Relaxed structures: I-42d CuBS2(110) on I-42d CuAlTe2(103)

4 cells of CuBS2(110) on 2 of CuAlTe2(103), with [1-11] along [3-1-1]; the film is strained by +4.9% and −2.0% in the plane and −0.3% along its normal. The learned potential PET-MAD placed the film on the substrate, for up to three pairs of terminations. DFT then relaxed up to 6 Å on each side of the interface, with the rest of the substrate held and the rest of the film rigid, and the same atoms of each slab alone.

The interface (24 Al, 44 B, 68 Cu, 88 S and 48 Te atoms), relaxed in r2SCAN+rVV10:
272
Lattice="3.0086 10.8273 0 -12.0345 0 0 0 0 53.76" pbc="T T F"
Te -4.624 9.542 7.267
Te 1.393 9.542 7.267
Te -4.567 5.45 7.866
Te 1.451 5.45 7.866
Cu -9.505 7.662 8.532
Cu -3.488 7.662 8.532
Te -10.551 1.242 8.778
Te -4.534 1.242 8.778
Cu -9.158 10.036 9.31
Cu -3.14 10.036 9.31
Al -9.696 3.649 9.369
Al -3.679 3.649 9.369
Al -5.975 9.998 9.375
Al 0.042 9.998 9.375
Te -7.397 7.776 9.95
Te -1.379 7.776 9.95
Cu -5.662 5.506 10.155
Cu 0.355 5.506 10.155
Te -7.471 3.655 10.744
Te -1.454 3.655 10.744
Cu -5.9 1.475 10.97
Cu 0.118 1.475 10.97
Te -4.515 10.379 11.612
Te 1.502 10.379 11.612
Al -8.998 8.251 11.96
Al -2.981 8.251 11.96
Te -4.567 6.178 12.396
Te 1.451 6.178 12.396
Al -9.026 4.098 12.811
Al -3.009 4.098 12.811
Te -10.53 1.974 13.197
Te -4.513 1.974 13.197
Cu -6.017 10.766 13.642
Cu 0 10.766 13.642
Te -7.468 8.686 14.057
Te -1.451 8.686 14.057
Cu -6.017 6.606 14.473
Cu 0 6.606 14.473
Te -7.522 4.571 14.918
Te -1.504 4.571 14.918
Al -6.017 2.446 15.304
Al 0 2.446 15.304
Te -7.575 0.367 15.719
Te -1.558 0.367 15.719
Al -9.026 9.114 16.135
Al -3.009 9.114 16.135
Te -4.513 6.99 16.52
Te 1.504 6.99 16.52
Cu -9.026 4.955 16.965
Cu -3.009 4.955 16.965
Te -10.477 2.875 17.381
Te -4.459 2.875 17.381
Cu -9.026 0.795 17.796
Cu -3.009 0.795 17.796
Te -7.522 9.587 18.241
Te -1.504 9.587 18.241
Al -6.017 7.463 18.627
Al 0 7.463 18.627
Te -7.575 5.383 19.043
Te -1.558 5.383 19.043
Al -6.017 3.303 19.458
Al 0 3.303 19.458
Te -7.522 1.179 19.844
Te -1.504 1.179 19.844
Cu -9.026 9.971 20.289
Cu -3.009 9.971 20.289
Te -4.459 7.891 20.704
Te 1.558 7.891 20.704
Cu -3.037 5.798 21.115
Cu -8.956 5.86 21.264
Te -10.436 3.746 21.526
Te -4.514 3.741 21.559
Al -8.948 1.614 22.04
Al -2.995 1.654 21.956
Te -1.637 10.467 22.342
Te -7.545 10.37 22.387
Al -5.942 8.332 22.822
Al -0.022 8.47 22.763
Te -7.178 6.016 23.115
Te -1.418 6.215 23.062
Cu 0.154 4.264 23.578
Cu -5.882 3.843 23.756
Te -1.333 2.176 23.896
Al -9.471 6.477 24.078
Te -7.536 1.94 24.282
Cu 2.905 10.812 24.339
Cu -3.048 10.634 24.558
Al -3.349 6.351 24.752
Te 1.52 8.713 24.828
Te -4.576 8.602 25.035
Te -10.622 4.892 25.717
Te -4.388 4.255 25.798
Al -2.838 2.09 26.061
Al -9.396 2.638 26.102
Te -1.049 10.695 26.122
Te -11.114 0.762 26.604
S -7.346 4.653 28.067
S -0.631 7.275 28.085
S -1.977 2.062 28.198
S -5.872 9.829 28.186
B -0.151 1.688 28.465
S 2.174 8.656 28.647
Cu -1.054 10.763 28.644
Cu -8.901 3.201 28.662
S 0.858 3.321 28.71
S -4.578 6.007 28.743
S -6.268 0.542 28.771
Cu -2.246 5.911 28.837
Cu -7.572 8.513 28.852
B -5.79 4.538 28.985
B 0.924 7.225 28.983
B -4.375 9.89 29.134
S -11.873 0.518 30.033
Cu -8.046 5.549 30.042
Cu -9.547 0.09 30.075
Cu -2.887 2.877 30.113
S -5.177 3.185 30.083
S 1.613 5.919 30.121
Cu -1.218 8.273 30.051
S -3.615 8.577 30.197
B 2.083 9.755 30.227
B -6.301 1.595 30.34
B 0.542 4.296 30.328
B -4.722 7.004 30.372
S 0.087 10.152 30.441
S -8.241 1.989 30.514
S -1.415 4.649 30.507
S -6.682 7.348 30.553
S -9.322 8.777 31.829
S -5.569 0.628 31.872
S -10.848 3.317 31.884
S -4.049 5.997 31.892
B -3.614 0.226 32.031
Cu -0.293 1.538 32.033
B -8.917 2.932 32.059
Cu -5.566 4.267 32.083
B -2.093 5.625 32.05
Cu 1.241 7.028 32.096
B -7.383 8.344 32.058
Cu -4.048 9.715 32.118
S -2.575 1.858 32.191
S -7.86 4.562 32.195
S -1.063 7.273 32.198
S -6.335 9.975 32.209
S -8.582 1.85 33.627
S -1.812 4.557 33.627
S -7.077 7.264 33.627
S -0.308 9.971 33.627
B -9.617 0.224 33.81
Cu -6.278 1.581 33.771
B -2.848 2.931 33.81
Cu 0.491 4.288 33.771
B -8.113 5.637 33.81
Cu -4.774 6.995 33.771
B -1.344 8.344 33.81
Cu 1.995 9.702 33.771
S -11.571 0.627 33.993
S -4.802 3.334 33.993
S -10.067 6.041 33.993
S -3.297 8.748 33.993
S -2.17 1.978 35.365
S -7.435 4.684 35.365
S -0.666 7.391 35.365
S -5.931 10.098 35.365
Cu -3.656 0.224 35.588
B -0.218 1.577 35.551
Cu -8.921 2.931 35.588
B -5.484 4.284 35.551
Cu -2.151 5.638 35.588
B 1.286 6.991 35.551
Cu -7.417 8.345 35.588
B -3.979 9.698 35.551
S -5.954 0.498 35.732
S 0.815 3.204 35.732
S -4.45 5.911 35.732
S 2.32 8.618 35.732
S 0.068 0.497 37.135
S -5.197 3.204 37.135
S 1.573 5.91 37.135
S -3.693 8.617 37.135
Cu -9.663 0.228 37.278
B -6.233 1.577 37.317
Cu -2.894 2.935 37.278
B 0.537 4.284 37.317
Cu -8.159 5.641 37.278
B -4.729 6.991 37.317
Cu -1.389 8.348 37.278
B 2.041 9.698 37.317
S -8.186 1.981 37.501
S -1.417 4.688 37.501
S -6.682 7.394 37.501
S 0.087 10.101 37.501
S -5.555 0.624 38.873
S -10.82 3.331 38.873
S -4.05 6.038 38.873
S -9.316 8.745 38.873
B -3.603 0.224 39.059
Cu -0.271 1.578 39.095
B -8.868 2.931 39.059
Cu -5.536 4.285 39.095
B -2.099 5.638 39.059
Cu 1.233 6.992 39.095
B -7.364 8.344 39.059
Cu -4.032 9.698 39.095
S -2.569 1.851 39.24
S -7.834 4.558 39.24
S -1.065 7.265 39.24
S -6.33 9.972 39.24
S -8.582 1.85 40.642
S -1.812 4.557 40.642
S -7.077 7.264 40.642
S -0.308 9.971 40.642
B -9.617 0.224 40.824
Cu -6.278 1.581 40.785
B -2.848 2.931 40.824
Cu 0.491 4.288 40.785
B -8.113 5.637 40.824
Cu -4.774 6.995 40.785
B -1.344 8.344 40.824
Cu 1.995 9.702 40.785
S -11.571 0.627 41.008
S -4.802 3.334 41.008
S -10.067 6.041 41.008
S -3.297 8.748 41.008
S -2.173 1.967 42.387
S -7.438 4.674 42.387
S -0.669 7.381 42.387
S -5.934 10.087 42.387
Cu -3.676 0.228 42.611
B -0.216 1.584 42.55
Cu -8.941 2.935 42.611
B -5.481 4.29 42.55
Cu -2.172 5.641 42.611
B 1.289 6.997 42.55
Cu -7.437 8.348 42.611
B -3.976 9.704 42.55
S -5.965 0.512 42.741
S 0.804 3.219 42.741
S -4.461 5.926 42.741
S 2.309 8.632 42.741
S 0.059 0.505 44.119
S -5.206 3.212 44.119
S 1.564 5.919 44.119
S -3.701 8.626 44.119
B -6.266 1.605 44.333
B 0.504 4.312 44.333
B -4.761 7.019 44.333
B 2.008 9.726 44.333
Cu -2.948 2.683 44.449
Cu -8.213 5.39 44.449
Cu -1.444 8.097 44.449
Cu -6.709 10.804 44.449
S -8.246 1.911 44.539
S -1.477 4.618 44.539
S -6.742 7.325 44.539
S 0.027 10.032 44.539
B -3.603 0.634 45.585
B -8.868 3.341 45.585
B -2.098 6.048 45.585
B -7.363 8.754 45.585
Cu -0.49 1.887 45.773
Cu -5.756 4.594 45.773
Cu 1.014 7.301 45.773
Cu -4.251 10.008 45.773
S -5.529 0.766 45.9
S -10.794 3.472 45.9
S -4.024 6.179 45.9
S -9.29 8.886 45.9
S -2.596 1.778 46.512
S -7.862 4.484 46.512
S -1.092 7.191 46.512
S -6.357 9.898 46.512

The strained slab of I-42d CuBS2(110) alone (44 B, 44 Cu and 88 S atoms), relaxed in r2SCAN+rVV10:
176
Lattice="3.0086 10.8273 0 -12.0345 0 0 0 0 32" pbc="T T F"
S -2.107 1.904 6.777
S -7.372 4.611 6.777
S -0.602 7.318 6.777
S -5.867 10.024 6.777
S -6.076 0.562 7.374
S 0.694 3.269 7.375
S -4.571 5.976 7.375
S 2.198 8.682 7.375
Cu -3.731 0.536 7.546
Cu -8.996 3.243 7.547
Cu -2.227 5.949 7.547
Cu -7.492 8.656 7.547
B -0.553 1.825 7.666
B -5.818 4.532 7.666
B 0.951 7.239 7.666
B -4.314 9.946 7.666
Cu -9.529 0.118 8.76
S 0.123 0.494 8.784
Cu -2.76 2.824 8.76
S -5.142 3.201 8.784
Cu -8.025 5.531 8.76
S 1.627 5.908 8.784
Cu -1.256 8.238 8.76
S -3.638 8.614 8.784
B -6.23 1.599 8.984
B 0.539 4.306 8.984
B -4.726 7.013 8.984
B 2.044 9.72 8.984
S -8.187 1.956 9.194
S -1.418 4.663 9.194
S -6.682 7.37 9.194
S 0.087 10.076 9.194
S -5.554 0.615 10.546
S -10.819 3.322 10.546
S -4.05 6.029 10.546
S -9.315 8.736 10.546
B -3.609 0.206 10.737
B -8.875 2.913 10.737
B -2.105 5.62 10.737
B -7.37 8.326 10.737
Cu -0.269 1.575 10.774
Cu -5.534 4.282 10.774
Cu 1.235 6.989 10.774
Cu -4.03 9.695 10.774
S -2.568 1.843 10.887
S -7.833 4.55 10.887
S -1.063 7.257 10.887
S -6.328 9.964 10.887
S -8.572 1.836 12.313
S -1.803 4.543 12.313
S -7.068 7.25 12.313
S -0.299 9.957 12.313
B -9.608 0.21 12.496
Cu -6.269 1.567 12.457
B -2.839 2.917 12.496
Cu 0.5 4.274 12.457
B -8.104 5.623 12.496
Cu -4.765 6.981 12.457
B -1.335 8.33 12.496
Cu 2.005 9.688 12.457
S -11.562 0.613 12.679
S -4.793 3.32 12.679
S -10.058 6.027 12.679
S -3.288 8.734 12.679
S -2.161 1.964 14.051
S -7.426 4.67 14.051
S -0.657 7.377 14.051
S -5.922 10.084 14.051
B -0.209 1.563 14.237
B -5.474 4.27 14.237
B 1.295 6.977 14.237
B -3.97 9.684 14.237
Cu -3.647 0.21 14.274
Cu -8.912 2.917 14.274
Cu -2.142 5.624 14.274
Cu -7.407 8.331 14.274
S -5.945 0.484 14.418
S 0.825 3.191 14.418
S -4.441 5.897 14.418
S 2.329 8.604 14.418
S 0.077 0.483 15.821
S -5.188 3.19 15.821
S 1.582 5.896 15.821
S -3.683 8.603 15.821
Cu -9.654 0.214 15.964
B -6.224 1.563 16.003
Cu -2.885 2.921 15.964
B 0.546 4.27 16.003
Cu -8.15 5.628 15.964
B -4.719 6.977 16.003
Cu -1.38 8.334 15.964
B 2.05 9.684 16.003
S -8.177 1.967 16.187
S -1.408 4.673 16.187
S -6.673 7.38 16.187
S 0.096 10.087 16.187
S -5.546 0.61 17.558
S -10.811 3.317 17.558
S -4.041 6.024 17.558
S -9.306 8.731 17.558
B -3.594 0.21 17.745
B -8.859 2.917 17.745
B -2.09 5.623 17.745
B -7.355 8.33 17.745
Cu -0.262 1.564 17.781
Cu -5.527 4.271 17.781
Cu 1.242 6.978 17.781
Cu -4.023 9.684 17.781
S -2.56 1.837 17.926
S -7.825 4.544 17.926
S -1.056 7.251 17.926
S -6.321 9.958 17.926
S -8.572 1.836 19.328
S -1.803 4.543 19.328
S -7.068 7.25 19.328
S -0.299 9.957 19.328
B -9.608 0.21 19.51
Cu -6.269 1.567 19.471
B -2.839 2.917 19.51
Cu 0.5 4.274 19.471
B -8.104 5.623 19.51
Cu -4.765 6.981 19.471
B -1.335 8.33 19.51
Cu 2.005 9.688 19.471
S -11.562 0.613 19.694
S -4.793 3.32 19.694
S -10.058 6.027 19.694
S -3.288 8.734 19.694
S -2.164 1.953 21.073
S -7.429 4.66 21.073
S -0.659 7.367 21.073
S -5.925 10.073 21.073
B -0.206 1.57 21.236
B -5.472 4.277 21.236
B 1.298 6.983 21.236
B -3.967 9.69 21.236
Cu -3.667 0.214 21.297
Cu -8.932 2.921 21.297
Cu -2.163 5.628 21.297
Cu -7.428 8.334 21.297
S -5.956 0.498 21.427
S 0.814 3.205 21.427
S -4.452 5.912 21.427
S 2.318 8.618 21.427
S 0.068 0.491 22.805
S -5.197 3.198 22.805
S 1.573 5.905 22.805
S -3.692 8.612 22.805
B -6.256 1.591 23.02
B 0.513 4.298 23.02
B -4.752 7.005 23.02
B 2.017 9.712 23.02
Cu -2.939 2.669 23.135
Cu -8.204 5.376 23.135
Cu -1.435 8.083 23.135
Cu -6.7 10.79 23.135
S -8.237 1.897 23.225
S -1.468 4.604 23.225
S -6.733 7.311 23.225
S 0.036 10.018 23.225
B -3.594 0.62 24.271
B -8.859 3.327 24.271
B -2.089 6.034 24.271
B -7.354 8.74 24.271
Cu -0.481 1.873 24.459
Cu -5.746 4.58 24.459
Cu 1.023 7.287 24.459
Cu -4.242 9.994 24.459
S -5.52 0.752 24.586
S -10.785 3.458 24.586
S -4.015 6.165 24.586
S -9.28 8.872 24.586
S -2.587 1.764 25.198
S -7.853 4.471 25.198
S -1.083 7.177 25.198
S -6.348 9.884 25.198

The interface (24 Al, 44 B, 68 Cu, 88 S and 48 Te atoms), relaxed in r2SCAN+rVV10:
272
Lattice="3.0086 10.8273 0 -12.0345 0 0 0 0 53.76" pbc="T T F"
Te -10.656 0.343 6.931
Te -4.639 0.343 6.931
Te -7.594 6.945 7.824
Te -1.577 6.945 7.824
Al -6.598 9.341 8.181
Al -0.58 9.341 8.181
Te -7.53 2.772 8.8
Te -1.512 2.772 8.8
Al -6.438 5.061 9.132
Al -0.421 5.061 9.132
Cu -11.83 0.694 9.153
Cu -5.813 0.694 9.153
Te -4.473 9.521 9.704
Te 1.544 9.521 9.704
Cu -8.91 7.452 10.007
Cu -2.893 7.452 10.007
Te -10.406 5.407 10.639
Te -4.388 5.407 10.639
Al -8.995 3.161 10.926
Al -2.978 3.161 10.926
Te -10.595 1.139 11.378
Te -4.578 1.139 11.378
Al -5.989 9.921 11.802
Al 0.028 9.921 11.802
Te -7.517 7.807 12.168
Te -1.5 7.807 12.168
Cu -6.017 5.75 12.621
Cu 0 5.75 12.621
Te -7.468 3.67 13.037
Te -1.451 3.67 13.037
Cu -6.017 1.59 13.452
Cu 0 1.59 13.452
Te -4.513 10.382 13.897
Te 1.504 10.382 13.897
Al -9.026 8.258 14.283
Al -3.009 8.258 14.283
Te -4.567 6.178 14.698
Te 1.451 6.178 14.698
Al -9.026 4.098 15.114
Al -3.009 4.098 15.114
Te -10.53 1.974 15.5
Te -4.513 1.974 15.5
Cu -6.017 10.766 15.945
Cu 0 10.766 15.945
Te -7.468 8.686 16.36
Te -1.451 8.686 16.36
Cu -6.017 6.606 16.776
Cu 0 6.606 16.776
Te -7.522 4.571 17.221
Te -1.504 4.571 17.221
Al -6.017 2.446 17.607
Al 0 2.446 17.607
Te -7.575 0.367 18.022
Te -1.558 0.367 18.022
Al -9.026 9.114 18.438
Al -3.009 9.114 18.438
Te -4.513 6.99 18.823
Te 1.504 6.99 18.823
Cu -9.026 4.955 19.268
Cu -3.009 4.955 19.268
Te -10.477 2.875 19.684
Te -4.459 2.875 19.684
Cu -9.026 0.795 20.099
Cu -3.009 0.795 20.099
Te -7.522 9.587 20.544
Te -1.504 9.587 20.544
Al -6.017 7.463 20.93
Al 0 7.463 20.93
Te -7.608 5.409 21.355
Te -1.542 5.39 21.353
Al -6.025 3.345 21.747
Al 0.033 3.303 21.812
Te -7.52 1.194 22.113
Te -1.518 1.179 22.149
Cu -9.05 9.974 22.585
Cu -2.997 10.006 22.632
Te 1.584 7.842 23.01
Te -4.474 7.897 23.032
Cu -8.858 5.8 23.581
Cu -2.746 5.938 23.562
Te -4.418 3.888 23.727
Te -10.506 3.781 23.946
Al -3.08 1.677 24.229
Al -8.984 1.607 24.27
Al -0.52 8.102 24.503
Al -6.524 8.036 24.63
Te -7.647 10.407 24.712
Te -1.654 10.403 24.802
Cu -6.272 4.101 25.381
Cu -0.533 4.116 25.399
Te -7.641 6.144 25.82
Te -1.655 6.335 25.849
Te -7.388 2.006 26.242
Cu -0.09 0.728 26.365
Te -1.984 2.32 26.425
Cu -3.289 10.667 26.912
S -3.701 8.926 28.328
S 1.488 6.256 28.399
S -5.263 3.603 28.498
S 0.044 0.661 28.609
Cu -6.884 1.947 28.87
S -2.447 4.908 29.036
S -7.756 7.629 29.041
S -0.957 10.312 28.98
S -9.3 2.142 29.103
Cu -0.124 4.86 29.12
Cu -5.405 7.61 29.133
Cu 1.323 10.149 29.174
B -3.674 3.464 29.283
B -8.997 6.166 29.299
B -2.167 8.867 29.294
B -10.409 0.674 29.454
Cu -0.73 1.795 30.432
S -3.042 2.129 30.425
Cu -5.988 4.495 30.446
S -8.335 4.821 30.408
Cu 0.839 7.158 30.382
S -1.542 7.547 30.429
Cu -4.342 9.835 30.362
S -6.719 10.165 30.512
B -4.134 0.54 30.609
B -2.643 5.943 30.628
B -9.433 3.219 30.657
B -7.873 8.609 30.677
S -6.093 0.905 30.771
S 0.65 3.601 30.833
S -4.596 6.336 30.809
S 2.203 8.976 30.875
S -8.724 2.246 32.202
S -1.973 4.962 32.193
S -7.218 7.618 32.217
S -0.452 10.376 32.169
Cu -10.212 0.499 32.424
B -6.778 1.838 32.358
Cu -3.446 3.202 32.413
B -0.029 4.55 32.377
Cu -8.73 5.878 32.41
B -5.272 7.253 32.382
Cu -1.926 8.632 32.422
B 1.501 9.959 32.383
S -0.47 0.769 32.53
S -5.737 3.479 32.52
S 1.017 6.184 32.525
S -4.224 8.886 32.536
S -6.476 0.762 33.955
S 0.293 3.469 33.955
S -4.972 6.176 33.955
S 1.798 8.882 33.955
Cu -4.173 0.493 34.098
B -0.743 1.842 34.137
Cu -9.438 3.2 34.098
B -6.008 4.549 34.137
Cu -2.668 5.907 34.098
B 0.762 7.256 34.137
Cu -7.934 8.614 34.098
B -4.503 9.963 34.137
S -2.696 2.246 34.321
S -7.961 4.953 34.321
S -1.192 7.66 34.321
S -6.457 10.366 34.321
S -0.064 0.889 35.693
S -5.33 3.596 35.693
S 1.44 6.303 35.693
S -3.825 9.01 35.693
B -10.147 0.489 35.879
Cu -6.815 1.843 35.915
B -3.378 3.196 35.879
Cu -0.046 4.55 35.915
B -8.643 5.903 35.879
Cu -5.311 7.257 35.915
B -1.874 8.609 35.879
Cu 1.458 9.963 35.915
S -9.114 2.116 36.06
S -2.344 4.823 36.06
S -7.609 7.53 36.06
S -0.84 10.237 36.06
S -3.091 2.115 37.462
S -8.356 4.822 37.462
S -1.587 7.529 37.462
S -6.852 10.236 37.462
B -4.127 0.489 37.644
Cu -0.788 1.846 37.605
B -9.392 3.196 37.644
Cu -6.053 4.553 37.605
B -2.623 5.903 37.644
Cu 0.716 7.26 37.605
B -7.888 8.609 37.644
Cu -4.549 9.967 37.605
S -6.081 0.892 37.828
S 0.689 3.599 37.828
S -4.577 6.306 37.828
S 2.193 9.013 37.828
S -8.714 2.243 39.2
S -1.945 4.949 39.2
S -7.21 7.656 39.2
S -0.441 10.363 39.2
Cu -10.2 0.489 39.422
B -6.763 1.842 39.386
Cu -3.431 3.196 39.422
B 0.007 4.549 39.386
Cu -8.696 5.903 39.422
B -5.258 7.256 39.386
Cu -1.926 8.61 39.422
B 1.511 9.963 39.386
S -0.464 0.763 39.567
S -5.729 3.47 39.567
S 1.041 6.176 39.567
S -4.225 8.883 39.567
S -6.476 0.762 40.969
S 0.293 3.469 40.969
S -4.972 6.176 40.969
S 1.798 8.882 40.969
Cu -4.173 0.493 41.112
Cu -9.438 3.2 41.112
Cu -2.668 5.907 41.112
Cu -7.934 8.614 41.112
B -0.743 1.842 41.152
B -6.008 4.549 41.152
B 0.762 7.256 41.152
B -4.503 9.963 41.152
S -2.696 2.246 41.335
S -7.961 4.953 41.335
S -1.192 7.66 41.335
S -6.457 10.366 41.335
S -0.067 0.879 42.714
S -5.332 3.586 42.714
S 1.437 6.292 42.714
S -3.828 8.999 42.714
B -10.145 0.495 42.878
Cu -6.836 1.846 42.939
B -3.375 3.202 42.878
Cu -0.066 4.553 42.939
B -8.64 5.909 42.878
Cu -5.332 7.26 42.939
B -1.871 8.616 42.878
Cu 1.438 9.967 42.939
S -9.124 2.13 43.068
S -2.355 4.837 43.068
S -7.62 7.544 43.068
S -0.851 10.251 43.068
S -3.1 2.124 44.446
S -8.365 4.831 44.446
S -1.596 7.537 44.446
S -6.861 10.244 44.446
B -4.16 0.517 44.661
B -9.425 3.224 44.661
B -2.656 5.931 44.661
B -7.921 8.637 44.661
Cu -0.843 1.595 44.776
Cu -6.108 4.302 44.776
Cu 0.662 7.009 44.776
Cu -4.604 9.716 44.776
S -6.141 0.823 44.866
S 0.629 3.53 44.866
S -4.637 6.237 44.866
S 2.133 8.943 44.866
B -6.762 2.252 45.912
B 0.007 4.959 45.912
B -5.258 7.666 45.912
B 1.512 10.373 45.912
Cu -10.419 0.799 46.101
Cu -3.65 3.506 46.101
Cu -8.915 6.213 46.101
Cu -2.146 8.919 46.101
S -8.688 2.384 46.227
S -1.919 5.091 46.227
S -7.184 7.798 46.227
S -0.415 10.505 46.227
S -0.491 0.689 46.839
S -5.756 3.396 46.839
S 1.013 6.103 46.839
S -4.252 8.81 46.839
